Relaxed surfaces of CuWO4 (P-1)

Miller indices refer to the conventional cell with roughly a = 4.7 Å, b = 5.8 Å, c = 4.9 Å, alpha = 91.7°, beta = 92.5°, gamma = 82.8°. A slab's termination, or an adsorbate's site, needn't be the most stable one. Unless it was free, the lattice is the bulk crystal's, which may come from another functional.

A (010) slab with H added as an adsorbate (8 Cu, 1 H, 32 O and 8 W atoms, net moment 0.2 μB), relaxed in r2SCAN+U with the first 16 atoms held:
49
Lattice="4.8778 0 0 0.501 9.4252 0 0 0 24.9857" pbc="T T F"
O 2.801 1.142 6.249
O 4.773 3.499 6.224
O 3.052 5.855 6.249
O 5.023 8.211 6.225
Cu 1.334 2.298 6.691
Cu 1.584 7.011 6.691
W 3.929 4.679 7.273
W 4.18 9.392 7.273
O 2.372 3.633 7.706
O 2.621 8.346 7.706
O 0.327 0.975 7.756
O 0.578 5.688 7.756
O 4.818 3.596 8.898
O 5.068 8.309 8.898
O 2.798 0.871 9.007
O 3.048 5.583 9.008
W 1.491 4.643 9.36
W 1.744 9.349 9.356
Cu 3.865 2.364 10.221
Cu 4.129 7.085 10.248
O 0.489 1.174 10.392
O 0.742 5.887 10.407
O 2.255 3.445 10.53
O 2.517 8.156 10.525
O 3.12 1.404 11.911
O 4.882 3.718 12.031
O 3.39 6.163 11.997
Cu 1.494 2.47 12.12
O 5.142 8.416 12.066
Cu 1.79 7.26 12.168
W 3.901 0.249 13.094
W 4.128 4.905 13.102
O 0.59 1.339 13.439
O 2.61 4.039 13.546
O 0.869 6.078 13.504
O 2.876 8.742 13.596
O 3.017 1.41 14.677
O 5.017 4.141 14.765
O 3.259 6.12 14.822
O 5.309 8.831 14.789
W 1.655 5.305 15.128
W 1.485 0.411 15.2
Cu 4.024 2.727 15.673
Cu 4.257 7.559 15.932
O 0.724 1.704 16.216
O 2.388 3.845 16.235
O 0.87 6.365 16.286
O 2.789 8.73 16.331
H 1.74 3.114 16.383

A (010) slab with H added as an adsorbate (8 Cu, 1 H, 32 O and 8 W atoms, net moment 1.1 μB), relaxed in r2SCAN+U with the first 16 atoms held:
49
Lattice="4.8778 0 0 0.501 9.4252 0 0 0 24.9857" pbc="T T F"
O 2.801 1.142 6.249
O 4.773 3.499 6.224
O 3.052 5.855 6.249
O 5.023 8.211 6.225
Cu 1.334 2.298 6.691
Cu 1.584 7.011 6.691
W 3.929 4.679 7.273
W 4.18 9.392 7.273
O 2.372 3.633 7.706
O 2.621 8.346 7.706
O 0.327 0.975 7.756
O 0.578 5.688 7.756
O 4.818 3.596 8.898
O 5.068 8.309 8.898
O 2.798 0.871 9.007
O 3.048 5.583 9.008
W 1.475 4.502 9.358
W 1.722 9.216 9.362
Cu 3.714 2.057 10.263
Cu 3.966 6.786 10.285
O 2.2 3.253 10.405
O 2.447 7.966 10.41
O 0.443 0.966 10.547
O 0.694 5.691 10.539
O 4.451 3.003 11.899
O 4.687 7.714 11.951
O 2.669 0.667 12.125
O 2.931 5.422 12.08
Cu 1.441 6.661 12.121
Cu 1.197 1.897 12.18
W 3.651 4.13 13.068
W 3.917 8.862 13.167
O 2.082 3.149 13.486
O 0.059 0.381 13.605
O 0.286 5.105 13.587
O 2.354 7.713 13.56
H 2.438 6.16 14.328
O 2.665 5.286 14.746
O 2.474 0.369 14.784
O 4.445 3.099 14.762
O 4.806 7.748 14.79
W 1.066 4.114 15.226
W 1.424 8.808 15.291
Cu 3.47 1.709 15.864
Cu 3.865 6.624 16.136
O 2.038 2.973 16.175
O 0.069 0.552 16.328
O 0.322 5.248 16.361
O 2.293 7.682 16.378

A (010) slab with H added as an adsorbate (8 Cu, 1 H, 32 O and 8 W atoms, net moment 0.2 μB), relaxed in r2SCAN+U with the first 16 atoms held:
49
Lattice="4.8778 0 0 0.501 9.4252 0 0 0 24.9857" pbc="T T F"
O 2.801 1.142 6.249
O 4.773 3.499 6.224
O 3.052 5.855 6.249
O 5.023 8.211 6.225
Cu 1.334 2.298 6.691
Cu 1.584 7.011 6.691
W 3.929 4.679 7.273
W 4.18 9.392 7.273
O 2.372 3.633 7.706
O 2.621 8.346 7.706
O 0.327 0.975 7.756
O 0.578 5.688 7.756
O 4.818 3.596 8.898
O 5.068 8.309 8.898
O 2.798 0.871 9.007
O 3.048 5.583 9.008
W 1.474 4.501 9.357
W 1.726 9.206 9.361
Cu 3.727 2.072 10.263
Cu 3.952 6.762 10.307
O 2.203 3.253 10.399
O 2.447 7.963 10.415
O 0.448 0.965 10.548
O 0.684 5.674 10.546
O 4.457 3.012 11.9
O 4.676 7.666 11.987
O 2.692 0.681 12.062
Cu 1.204 1.933 12.124
O 2.928 5.406 12.096
Cu 1.402 6.563 12.18
W 3.675 4.149 13.113
W 3.947 8.917 13.123
O 2.109 3.051 13.45
O 2.329 7.73 13.515
O 0.091 0.343 13.563
O 0.321 5.076 13.616
O 4.557 2.978 14.683
O 2.561 0.233 14.784
O 2.766 4.978 14.805
O 4.82 7.683 14.827
W 1.545 8.491 15.142
W 1.213 3.968 15.214
Cu 3.558 1.658 15.689
Cu 3.822 6.243 15.956
O 0.31 0.529 16.245
O 1.974 2.673 16.227
O 0.41 5.072 16.349
O 2.331 7.434 16.303
H 0.961 1.259 16.4

A (010) slab (8 Cu, 32 O and 8 W atoms), relaxed in r2SCAN+U with the first 16 atoms held:
48
Lattice="4.8778 0 0 0.501 9.4252 0 0 0 24.9857" pbc="T T F"
O 2.801 1.142 6.249
O 4.773 3.499 6.224
O 3.052 5.855 6.249
O 5.023 8.211 6.225
Cu 1.334 2.298 6.691
Cu 1.584 7.011 6.691
W 3.929 4.679 7.273
W 4.18 9.392 7.273
O 2.372 3.633 7.706
O 2.621 8.346 7.706
O 0.327 0.975 7.756
O 0.578 5.688 7.756
O 4.818 3.596 8.898
O 5.068 8.309 8.898
O 2.798 0.871 9.007
O 3.048 5.583 9.008
W 1.472 4.496 9.371
W 1.723 9.209 9.37
Cu 3.706 2.044 10.305
Cu 3.956 6.756 10.305
O 2.198 3.247 10.406
O 2.448 7.959 10.406
O 0.442 0.957 10.557
O 0.692 5.668 10.557
O 4.435 2.977 11.931
O 4.686 7.69 11.93
O 2.679 0.688 12.08
O 2.93 5.4 12.08
Cu 1.174 1.893 12.181
Cu 1.422 6.604 12.182
W 3.655 4.151 13.116
W 3.906 8.864 13.116
O 2.08 3.063 13.48
O 2.33 7.776 13.479
O 0.06 0.34 13.588
O 0.311 5.051 13.588
O 4.55 2.961 14.733
O 4.801 7.672 14.73
O 2.505 0.301 14.781
O 2.757 5.015 14.779
W 1.198 3.97 15.215
W 1.448 8.681 15.214
Cu 3.543 1.637 15.796
Cu 3.793 6.35 15.797
O 2.076 2.796 16.238
O 2.325 7.506 16.239
O 0.104 0.436 16.263
O 0.354 5.152 16.263
